Relaxed surfaces of LiFe4N4 (P-43m)

Miller indices refer to the conventional cell with roughly a = 4.3 Å. A slab's termination, or an adsorbate's site, needn't be the most stable one. Unless it was free, the lattice is the bulk crystal's, which may come from another functional.

A (111) slab (32 Fe, 8 Li and 32 N atoms), relaxed in r2SCAN with the first 36 atoms held:
72
Lattice="6.4294 0 0 0 11.104 0 0 0 23.3259" pbc="T T F"
Li 3.215 1.829 9.691
Li 0 7.381 9.691
N 3.204 0.001 10.339
N 1.628 2.745 10.328
N 4.802 2.732 10.346
N 6.418 5.553 10.339
N 1.587 8.284 10.346
N 4.842 8.297 10.328
N 3.226 5.53 10.372
N 0.011 11.082 10.372
Fe 1.607 0.916 11.014
Fe 4.822 0.881 10.989
Fe 0 3.675 11.001
Fe 3.215 3.675 11.001
Fe 1.607 6.433 10.989
Fe 4.822 6.468 11.014
Fe 0 9.227 11.001
Fe 3.215 9.227 11.001
Li 3.215 5.52 12.312
Li 0 11.072 12.312
N 4.842 0.884 12.949
N 1.628 6.436 12.949
N 1.587 0.871 12.967
N 0.011 3.668 12.993
N 3.204 3.692 12.96
N 4.802 6.423 12.967
N 3.226 9.22 12.993
N 6.418 9.244 12.96
Fe 0 1.813 13.622
Fe 3.215 1.813 13.622
Fe 1.607 4.607 13.635
Fe 4.822 4.572 13.61
Fe 0 7.365 13.622
Fe 3.215 7.365 13.622
Fe 1.607 10.124 13.61
Fe 4.822 10.159 13.635
Li 0.004 3.704 6.53
Li 3.219 9.256 6.53
N 1.602 4.622 7.74
N 4.817 10.175 7.74
N 6.401 1.949 7.757
N 4.909 4.621 7.756
N 3.186 7.501 7.757
N 1.694 10.173 7.756
N 3.181 1.872 7.874
N 6.395 7.424 7.874
Fe 3.188 5.539 8.212
Fe 6.403 11.091 8.212
Fe 1.608 2.777 8.275
Fe 4.861 2.789 8.293
Fe 6.422 5.521 8.273
Fe 1.647 8.341 8.293
Fe 4.823 8.329 8.275
Fe 3.207 11.073 8.273
Li 0.001 3.629 14.968
Li 3.216 9.181 14.968
N 3.26 1.724 15.556
N 0.053 1.808 15.637
N 4.83 4.482 15.645
N 0.046 7.276 15.556
N 3.267 7.36 15.637
N 1.615 10.034 15.645
N 1.51 4.514 15.676
N 4.725 10.066 15.676
Fe 3.17 5.439 15.86
Fe 6.384 10.991 15.86
Fe 1.744 2.632 16.04
Fe 4.958 8.184 16.04
Fe 4.78 2.605 16.074
Fe 6.361 5.538 16.115
Fe 1.565 8.157 16.074
Fe 3.146 11.09 16.115

A (110) slab (32 Fe, 8 Li and 32 N atoms), relaxed in r2SCAN with the first 36 atoms held:
72
Lattice="6.4294 0 0 0 9.0533 0 0 0 25.4229" pbc="T T F"
Fe 4.822 0.021 10.305
N 3.226 3.411 10.325
N 6.418 3.411 10.285
Fe 1.607 4.505 10.305
Fe 4.822 4.548 10.305
N 3.226 7.938 10.325
N 6.418 7.938 10.285
Fe 1.607 9.032 10.305
Li 3.215 0 11.912
N 1.628 1.115 11.901
N 4.802 1.115 11.924
Fe 0 2.263 11.912
Fe 3.215 2.263 11.912
Li 3.215 4.527 11.912
N 1.628 5.642 11.901
N 4.802 5.642 11.924
Fe 0 6.79 11.912
Fe 3.215 6.79 11.912
Fe 1.607 0.021 13.52
N 0.011 3.411 13.54
N 3.204 3.411 13.499
Fe 1.607 4.548 13.52
Fe 4.822 4.505 13.52
N 0.011 7.938 13.54
N 3.204 7.938 13.499
Fe 4.822 9.032 13.52
Li 0 0 15.127
N 1.587 1.115 15.138
N 4.842 1.115 15.116
Fe 0 2.263 15.127
Fe 3.215 2.263 15.127
Li 0 4.527 15.127
N 1.587 5.642 15.138
N 4.842 5.642 15.116
Fe 0 6.79 15.127
Fe 3.215 6.79 15.127
N 3.218 3.293 7.146
Fe 4.723 4.371 7.145
N 3.218 7.82 7.146
Fe 4.723 8.897 7.145
N 6.341 3.555 7.161
N 6.341 8.082 7.161
Fe 1.72 4.204 7.308
Fe 1.72 8.731 7.308
Fe 0.038 2.34 8.614
Fe 0.038 6.866 8.614
Li 6.414 0.098 8.703
N 1.594 1.09 8.679
N 4.867 1.122 8.663
Fe 3.211 2.182 8.696
Li 6.414 4.625 8.703
N 1.594 5.617 8.679
N 4.867 5.649 8.663
Fe 3.211 6.708 8.696
N 3.242 3.48 16.633
N 3.242 8.006 16.633
N 6.422 3.438 16.685
N 6.422 7.965 16.685
Fe 4.78 0.089 16.86
Fe 1.635 4.516 16.887
Fe 4.78 4.616 16.86
Fe 1.635 9.043 16.887
Fe 3.1 2.18 17.934
Fe 3.1 6.706 17.934
Fe 6.392 1.997 18.023
Fe 6.392 6.523 18.023
N 4.613 1.274 18.346
N 4.613 5.8 18.346
N 1.579 1.178 18.396
N 1.579 5.704 18.396
Li 3.154 0.137 19.266
Li 3.154 4.663 19.266

A (221) slab (32 Fe, 8 Li and 32 N atoms, net moment 0.7 μB), relaxed in r2SCAN with the first 27 atoms held:
72
Lattice="6.4294 0 0 3.2147 9.6071 0 0 0 25.8925" pbc="T T F"
N 1.587 3.162 10.875
N 4.842 3.169 10.854
Fe 3.215 4.247 11.249
Fe 6.429 4.247 11.249
N 6.418 0.532 11.614
N 3.226 0.519 11.653
Fe 1.607 1.556 11.999
Fe 4.822 1.597 12.014
Li 6.429 6.38 12.006
N 4.842 7.435 12.369
N 8.016 7.427 12.39
Fe 3.215 8.513 12.764
Fe 6.429 8.513 12.764
N 6.418 4.798 13.129
N 3.226 4.785 13.167
Li 3.215 1.039 13.521
Fe 8.037 5.822 13.514
Fe 4.822 5.862 13.528
N 1.628 2.093 13.884
N 4.802 2.086 13.905
Fe 3.215 3.172 14.278
Fe 6.429 3.172 14.278
N 6.418 9.064 14.643
N 3.226 9.05 14.682
Fe 1.607 0.521 15.043
Fe 4.822 0.481 15.029
Li 3.215 5.304 15.036
Li 3.232 3.016 6.94
N 6.332 6.714 7.13
N 3.163 6.924 7.207
Fe 4.899 7.69 7.409
Fe 7.91 7.559 7.526
N 1.711 4.169 7.899
N 4.784 4.183 7.878
Fe 6.388 5.1 8.141
Fe 3.186 5.215 8.175
N 3.192 1.622 8.597
N 6.395 1.646 8.74
Fe 1.686 2.602 8.921
Fe 4.824 2.597 8.903
Li 3.221 7.471 8.975
N 4.797 8.502 9.259
N 8.045 8.483 9.29
Fe 6.413 9.593 9.622
Fe 6.397 0.012 9.656
N 3.213 5.882 10.124
N 6.414 5.849 10.166
Li 6.433 2.141 10.512
Fe 4.846 6.906 10.45
Fe 8.044 6.91 10.477
N 4.756 6.339 15.41
N 8.055 6.326 15.393
Fe 6.426 7.386 15.677
Fe 3.193 7.446 15.831
N 3.218 3.742 16.146
N 6.443 3.78 16.118
Li 3.213 9.579 16.612
Fe 4.879 4.756 16.704
Fe 8.002 4.794 16.722
Fe 3.166 1.965 16.899
N 1.496 1.037 17.009
N 4.836 0.992 16.983
Fe 6.364 2.174 17.001
N 6.465 7.894 17.537
N 3.25 8 17.74
Fe 4.95 8.891 17.862
Fe 7.959 8.874 17.887
N 7.826 5.32 18.542
Fe 3.157 6.158 18.487
Fe 6.305 6.305 18.455
N 4.761 5.239 18.559
Li 6.343 3.994 19.121

A (100) slab (32 Fe, 8 Li and 32 N atoms, net moment 1.6 μB), relaxed in r2SCAN with the first 42 atoms held:
72
Lattice="6.4294 0 0 0 6.4294 0 0 0 32.2895" pbc="T T F"
Li 0 0 11.618
Fe 1.607 1.607 11.597
Fe 4.822 1.607 11.639
Li 3.215 3.215 11.618
Fe 1.607 4.822 11.639
Fe 4.822 4.822 11.597
N 0.011 1.587 12.733
N 3.204 1.628 12.733
N 3.226 4.802 12.733
N 6.418 4.842 12.733
Fe 0 0 13.881
Fe 3.215 0 13.881
Fe 0 3.215 13.881
Fe 3.215 3.215 13.881
N 4.842 0.011 15.03
N 1.628 3.226 15.03
N 4.802 3.204 15.03
N 1.587 6.418 15.03
Li 0 0 16.145
Fe 1.607 1.607 16.123
Li 3.215 3.215 16.145
Fe 4.822 4.822 16.123
Fe 4.822 1.607 16.166
Fe 1.607 4.822 16.166
N 0.011 1.587 17.26
N 3.204 1.628 17.26
N 3.226 4.802 17.26
N 6.418 4.842 17.26
Fe 0 0 18.408
Fe 3.215 0 18.408
Fe 0 3.215 18.408
Fe 3.215 3.215 18.408
N 4.842 0.011 19.556
N 1.628 3.226 19.556
N 4.802 3.204 19.556
N 1.587 6.418 19.556
Fe 1.607 1.607 20.65
Fe 4.822 4.822 20.65
Li 0 0 20.671
Fe 4.822 1.607 20.693
Li 3.215 3.215 20.671
Fe 1.607 4.822 20.693
Li 4.75 5.07 7.294
Fe 1.62 1.884 7.709
Fe 1.548 4.429 7.682
N 3.195 4.762 8.328
N 6.363 4.896 8.281
N 3.206 1.448 8.367
N 6.427 1.751 8.397
Fe 0.001 0.055 9.209
Fe 3.269 3.141 9.234
Fe 6.413 3.279 9.426
Fe 3.203 6.387 9.401
N 4.876 0.007 10.512
N 4.779 3.206 10.544
N 1.556 6.422 10.545
N 1.648 3.224 10.593
N 3.174 1.53 21.541
N 6.422 1.528 21.743
N 3.288 4.865 21.713
N 0.016 4.893 21.755
Fe 6.326 3.221 22.623
Fe 3.086 0.103 22.84
Fe 6.389 6.404 23.054
Fe 4.146 4.454 23.492
N 4.693 0.008 23.876
N 1.617 0.117 23.963
Fe 1.816 1.974 24.232
Fe 4.808 1.931 24.415
N 0.177 2.855 24.375
N 3.287 3.15 24.426
Li 1.632 4.583 24.721

A (110) slab (64 Fe, 16 Li and 64 N atoms, net moment 1.5 μB), relaxed in r2SCAN:
144
Lattice="6.4294 0 0 0 18.1067 0 0 0 27.021" pbc="T T F"
Li 3.282 13.585 6.075
Li 3.246 8.817 6.642
N 4.868 14.628 6.964
N 1.803 14.71 7.015
N 4.833 10.191 7.13
N 1.773 10.237 7.2
Fe 0.031 15.488 7.336
Fe 0.008 11.009 7.439
Fe 3.33 15.608 7.414
Fe 3.287 11.165 7.533
N 3.094 3.261 8.644
Fe 1.69 13.613 8.554
Fe 4.741 13.558 8.557
N 6.385 16.996 8.632
N 6.285 3.581 8.715
N 3.236 8.021 8.685
Fe 1.724 9.043 8.695
Fe 4.84 9.056 8.664
N 0.011 12.464 8.733
Fe 1.666 4.261 8.815
N 6.411 8.13 8.811
N 3.141 16.831 8.782
Fe 4.676 17.841 8.819
Fe 1.662 17.895 8.787
Fe 4.613 4.279 8.862
N 3.196 12.452 8.856
Li 6.414 0.068 10.218
N 1.566 1.123 10.209
N 4.852 1.112 10.211
Fe 3.206 2.251 10.225
Fe 6.404 2.36 10.151
Li 6.393 4.659 10.236
N 1.563 5.698 10.199
N 4.815 5.705 10.233
Fe 3.18 6.821 10.18
Fe 6.385 6.877 10.208
Li 0.024 13.612 10.221
Li 0.03 9.148 10.346
Fe 0.006 11.363 10.338
N 1.605 14.679 10.302
N 4.897 14.687 10.298
Fe 0.022 15.882 10.262
N 1.608 10.208 10.387
N 4.877 10.226 10.379
Fe 3.209 11.31 10.426
Fe 3.224 15.782 10.4
Fe 1.601 0.04 11.838
N 6.403 3.475 11.833
Fe 1.599 4.568 11.825
Fe 4.81 4.586 11.849
Fe 4.821 0.043 11.852
N 3.184 3.469 11.895
N 0 7.977 11.892
N 3.217 7.993 11.931
Fe 4.848 9.101 11.946
N 0.022 12.521 11.912
Fe 1.618 13.623 11.925
Fe 4.86 13.641 11.923
N 6.426 17.036 11.858
Fe 1.624 9.069 11.957
N 3.233 12.523 11.998
N 3.199 17.028 11.951
Fe 3.195 2.315 13.449
Li 3.194 0.056 13.477
N 1.612 1.165 13.457
N 4.782 1.165 13.453
Fe 6.412 2.323 13.453
Li 3.192 4.582 13.469
N 1.616 5.686 13.468
N 4.786 5.687 13.475
Fe 3.199 6.84 13.485
Fe 6.419 6.838 13.51
Li 3.236 9.109 13.544
N 1.643 14.74 13.546
Fe 0.011 15.891 13.512
Fe 3.231 15.893 13.536
N 1.648 10.218 13.568
N 4.818 10.218 13.564
Fe 0.017 11.376 13.568
Fe 3.235 11.369 13.572
Li 3.237 13.635 13.552
N 4.813 14.739 13.553
N 3.197 3.47 15.023
Fe 1.581 0.047 15.075
Fe 4.806 0.016 15.065
N 6.407 3.468 15.109
Fe 1.57 4.588 15.098
Fe 4.812 4.57 15.096
N 3.23 7.975 15.07
N 3.245 12.522 15.126
N 0 17.03 15.129
N 3.213 17.046 15.09
N 0.003 7.982 15.163
Fe 1.608 9.096 15.169
Fe 4.828 9.093 15.183
N 0.026 12.528 15.188
Fe 1.619 13.639 15.172
Fe 4.83 13.621 15.196
N 1.552 1.172 16.642
N 4.821 1.154 16.634
Fe 3.221 2.257 16.595
Fe 3.205 6.728 16.621
Li 6.4 0.095 16.675
Fe 6.423 2.31 16.683
N 1.533 5.634 16.723
N 4.825 5.625 16.719
Li 6.405 4.559 16.8
Fe 6.407 6.829 16.759
Li 0.015 9.121 16.803
N 1.577 10.165 16.81
N 4.863 10.176 16.812
Fe 3.223 11.304 16.796
Li 0.036 13.712 16.785
N 1.615 14.758 16.788
N 4.866 14.751 16.822
Fe 0.045 15.931 16.813
Fe 3.249 15.874 16.841
Fe 0.025 11.413 16.87
N 3.234 3.398 18.165
N 3.289 7.778 18.239
Fe 1.753 8.788 18.202
Fe 4.767 8.841 18.234
Fe 1.816 13.332 18.159
Fe 4.764 13.314 18.206
N 0.018 17.183 18.21
N 6.419 3.41 18.288
N 0.144 12.634 18.306
N 3.193 17.074 18.336
Fe 4.705 18.097 18.326
Fe 1.59 0.002 18.357
N 0.045 7.943 18.389
N 3.335 12.315 18.377
Fe 1.688 4.505 18.464
Fe 4.74 4.559 18.467
Fe 3.143 2.111 19.488
Fe 6.422 1.956 19.582
Fe 3.099 6.554 19.607
Fe 6.398 6.435 19.685
N 4.656 1.183 19.821
N 1.596 1.137 19.891
N 4.626 5.656 20.007
N 1.561 5.575 20.057
Li 3.184 17.871 20.379
Li 3.147 4.532 20.946
